Relaxed point defects in Mg2TeSe (R3m)

Each is one defect in a periodic cell, named by the atoms that it adds and removes. Nearby atoms may have rearranged, and its site needn't be the most stable one. Unless it was free, the lattice is the bulk crystal's, which may come from another functional.

Na in place of one Mg atom (Mg23NaSe12Te12, charge +3), relaxed in r2SCAN+rVV10:
48
Lattice="-8.7358 2.5218 -7.1566 -2.1839 -8.8263 -7.1566 -10.9197 1.2609 7.1566" pbc="T T T"
Se -10.494 -6.059 -12.269
Mg -10.788 -3.677 -11.077
Te -6.655 -3.826 -8.369
Te -5.04 -6.732 -8.3
Te -11.123 -3.994 -8.335
Te -8.345 -1.002 -8.301
Te -15.472 -3.675 -8.23
Mg -8.868 -5.119 -7.263
Mg -17.651 -5.016 -7.195
Mg -13.37 -5.028 -7.154
Mg -15.096 -1.154 -7.157
Mg -10.834 -1.599 -7.138
Se -17.39 -4.979 -4.688
Se -8.678 -5.01 -4.701
Se -19.56 -1.226 -4.689
Se -13.072 -5.004 -4.569
Se -10.835 -1.323 -4.592
Se -15.163 -1.191 -4.597
Se -13.116 2.625 -4.593
Mg -10.875 -6.281 -4.479
Se -4.286 -4.899 -4.397
Se -6.386 -1.259 -4.392
Mg -17.368 -2.463 -4.083
Mg -6.392 1.326 -3.916
Mg -15.27 -6.154 -3.817
Mg -6.495 -6.219 -3.828
Mg -13.052 -2.512 -3.825
Mg -8.633 -2.515 -3.826
Mg -15.254 1.298 -3.828
Mg -4.192 -2.421 -3.618
Mg -11.438 0.962 -3.638
Te -6.84 1.192 -1.177
Te -8.733 -2.742 -1.073
Te -12.981 -2.371 -1.038
Te -15.093 1.291 -1.041
Te -10.894 1.275 -1.006
Te -4.027 -2.324 -0.863
Te -11.667 -6.736 -0.325
Na -1.266 -0.709 -0.215
Mg -10.987 -3.955 -0.039
Mg -8.856 -0.244 0
Mg -4.62 0.244 0.019
Mg -12.971 0.077 0.241
Mg -15.046 -3.414 0.29
Mg -17.028 0.038 0.297
Se -8.686 0.004 2.585
Se -12.931 0.099 2.828
Mg -10.782 -1.324 3.334

Na in place of one Mg atom (Mg23NaSe12Te12, charge +2, atomic moments summing to 0.6 μB), relaxed in r2SCAN+rVV10:
48
Lattice="-8.7358 2.5218 -7.1566 -2.1839 -8.8263 -7.1566 -10.9197 1.2609 7.1566" pbc="T T T"
Se -10.821 -6.336 -11.524
Mg -10.863 -3.825 -11.072
Te -8.785 -0.869 -8.469
Te -6.377 -4.192 -8.251
Te -10.863 -3.737 -8.251
Te -15.59 -3.632 -8.218
Mg -13.306 -4.792 -7.205
Mg -6.442 -1.692 -7.174
Mg -8.717 -5.091 -7.131
Mg -17.667 -5 -7.026
Mg -11.069 -1.241 -6.991
Na -8.18 1.442 -6.815
Se -13.135 -4.805 -4.673
Se -19.629 -1.334 -4.732
Se -4.334 -5.068 -4.556
Se -8.791 -4.998 -4.584
Se -6.555 -1.265 -4.645
Se -15.324 -1.127 -4.567
Se -17.443 -5.061 -4.507
Se -10.924 -1.148 -4.493
Se -13.063 2.578 -4.436
Mg -11.036 -6.208 -4.059
Mg -15.154 -6.22 -3.878
Mg -6.587 -6.215 -3.853
Mg -17.445 -2.504 -3.863
Mg -8.748 -2.474 -3.884
Mg -4.361 -2.511 -3.919
Mg -13.144 -2.34 -3.795
Mg -15.341 1.372 -3.813
Mg -6.501 1.229 -3.708
Mg -10.829 1.356 -3.717
Te -11.443 -6.155 -1.215
Te -14.291 -6.483 -1.09
Te -4.346 -2.48 -1.102
Te -8.79 -2.45 -1.111
Te -13.182 -2.254 -1.026
Te -15.539 1.368 -1.027
Te -10.945 1.463 -0.952
Te -6.475 1.179 -0.946
Mg -11.022 -3.604 -0.087
Mg -6.614 -3.633 0.04
Mg -8.806 0.044 0.036
Mg -15.03 -3.948 0.053
Mg -13.216 0.265 0.059
Mg -4.459 -0.147 0.242
Se -13.114 0.074 2.609
Se -8.814 0.055 2.598
Mg -10.972 -1.33 3.143

Na in place of one Mg atom (Mg47NaSe24Te24, charge -1), relaxed in r2SCAN+rVV10:
96
Lattice="4.3679 -12.609 -7.1566 8.7358 -10.0872 7.1566 -10.9197 -11.3481 0" pbc="T T T"
Se -2.205 -23.96 -4.588
Se -4.379 -20.19 -4.58
Se 0.008 -20.167 -4.599
Se 2.196 -16.394 -4.55
Se 6.559 -16.394 -4.585
Se 0.012 -12.615 -4.552
Se 4.36 -12.618 -4.587
Se 2.188 -8.833 -4.584
Se -2.205 -16.418 -4.537
Mg -2.173 -21.43 -3.873
Mg 0.006 -10.103 -3.854
Mg -4.381 -25.225 -3.829
Mg -0.03 -25.222 -3.835
Mg -6.56 -21.451 -3.826
Mg 2.185 -21.436 -3.849
Mg -4.381 -17.675 -3.822
Mg 4.37 -17.651 -3.849
Mg 0.006 -17.65 -3.837
Mg -2.162 -13.889 -3.833
Mg 2.183 -13.879 -3.816
Te 2.173 -29.01 -1.053
Te -0.016 -25.229 -1.05
Te 2.206 -21.452 -1.065
Te -2.142 -21.417 -1.108
Te 6.571 -21.45 -1.055
Te 10.904 -21.448 -1.066
Te 4.378 -17.691 -1.085
Te 8.733 -17.654 -1.055
Te -6.545 -13.885 -1.056
Te 6.533 -13.869 -1.051
Te -4.375 -10.095 -1.054
Te -0.027 -10.079 -1.089
Te -2.177 -6.299 -1.058
Te 2.191 -6.318 -1.056
Te 4.359 -25.242 -1.039
Te -4.368 -17.67 -1.038
Te 0.021 -17.643 -1.05
Te -2.172 -13.882 -1.043
Te 2.205 -13.862 -1.037
Te 4.368 -10.113 -1.048
Mg 4.358 -30.277 0.01
Mg 2.174 -26.487 0.018
Mg 6.563 -26.488 0.045
Mg -4.313 -22.673 0.003
Mg 0.014 -22.697 0
Mg 4.393 -22.715 0.006
Mg 8.738 -22.746 0.033
Mg -2.161 -18.914 0.008
Mg 2.195 -18.93 0.009
Mg 6.553 -18.938 0.01
Mg 10.911 -18.937 0.005
Mg 4.366 -15.189 0.03
Mg -4.36 -15.141 0.016
Mg 0.025 -15.122 0.032
Mg 8.711 -15.134 0.022
Mg -6.56 -11.358 0.004
Mg -2.186 -11.352 0.014
Mg 2.14 -11.326 0.032
Mg -4.364 -7.556 -0.009
Mg -0.01 -7.57 0.004
Mg 4.364 -7.593 0.023
Mg -2.208 -3.774 0.037
Mg 2.176 -3.79 0.006
Se 4.366 -15.351 2.536
Se 1.995 -11.241 2.537
Se 6.768 -11.23 2.511
Se 2.18 -26.494 2.586
Se 0.066 -22.711 2.564
Se 4.398 -22.711 2.577
Se 2.175 -18.969 2.572
Se 6.569 -18.962 2.569
Se -2.142 -18.867 2.57
Se -4.37 -15.132 2.582
Se 0.011 -15.12 2.593
Se 8.736 -15.14 2.584
Se -2.243 -11.348 2.576
Se 4.37 -7.567 2.584
Se -0.026 -7.536 2.563
Na 4.389 -12.598 3.212
Mg -0.014 -27.747 3.315
Mg 2.222 -23.97 3.314
Mg -2.14 -23.935 3.294
Mg -4.316 -20.156 3.291
Mg -0.002 -20.197 3.311
Mg 4.377 -20.187 3.315
Mg -6.552 -16.406 3.315
Mg -2.163 -16.365 3.317
Mg 2.196 -16.442 3.309
Mg 6.539 -16.437 3.304
Mg -0.031 -12.575 3.317
Mg 2.144 -8.816 3.306
Te -0.015 -20.193 6.1
Te 2.164 -16.407 6.11
Te 8.732 -12.631 6.095
Te 4.356 -12.633 6.188
Mg 8.712 -10.109 7.157
